Relaxed structures: P42/mnm RuO2(100) on R-3m SrCN2(01-12)

3 cells of RuO2(100) on 2 of SrCN2(01-12), with [01-1] along [01-1-1]; the film is strained by +3.5% and +1.3% in the plane and −3.1% along its normal. The learned potential PET-MAD placed the film on the substrate, for up to three pairs of terminations. DFT then relaxed up to 6 Å on each side of the interface, with the rest of the substrate held and the rest of the film rigid, and the same atoms of each slab alone.

The strained slab of P42/mnm RuO2(100) alone (36 O and 18 Ru atoms), relaxed in r2SCAN+rVV10:
54
Lattice="0 5.533 0 -7.9044 0 0 0 0 25.92" pbc="T T F"
O -2.577 0.566 6.641
O -5.212 2.41 6.641
O -7.847 4.255 6.641
Ru -0.942 0.096 7.542
Ru -3.577 1.94 7.542
Ru -6.212 3.785 7.542
O -1.696 1.809 8.377
O -4.33 3.653 8.377
O -6.965 5.497 8.377
O -4.363 0.848 8.861
O -6.998 2.692 8.861
O -1.729 4.537 8.861
Ru -6.163 1.087 9.71
Ru -0.893 2.931 9.71
Ru -3.528 4.775 9.71
O -0.067 1.313 10.568
O -2.701 3.157 10.568
O -5.336 5.002 10.568
O -2.703 0.388 11.025
O -5.338 2.233 11.025
O -0.069 4.077 11.025
Ru -0.9 0.153 11.883
Ru -3.534 1.998 11.883
Ru -6.169 3.842 11.884
O -1.726 1.772 12.729
O -4.36 3.616 12.729
O -6.995 5.46 12.729
O -4.363 0.85 13.185
O -6.998 2.694 13.185
O -1.728 4.539 13.185
Ru -6.166 1.073 14.041
Ru -0.896 2.918 14.041
Ru -3.531 4.762 14.041
O -0.067 1.308 14.893
O -2.702 3.152 14.893
O -5.337 4.996 14.893
O -2.704 0.385 15.36
O -5.338 2.23 15.36
O -0.069 4.074 15.36
Ru -0.896 0.156 16.211
Ru -3.531 2.001 16.211
Ru -6.166 3.845 16.211
O -1.731 1.763 17.072
O -4.365 3.607 17.072
O -7 5.451 17.072
O -4.338 0.871 17.549
O -6.973 2.716 17.549
O -1.703 4.56 17.549
Ru -6.216 1.009 18.388
Ru -0.947 2.853 18.388
Ru -3.582 4.698 18.388
O -7.854 1.477 19.287
O -2.584 3.321 19.287
O -5.219 5.166 19.287
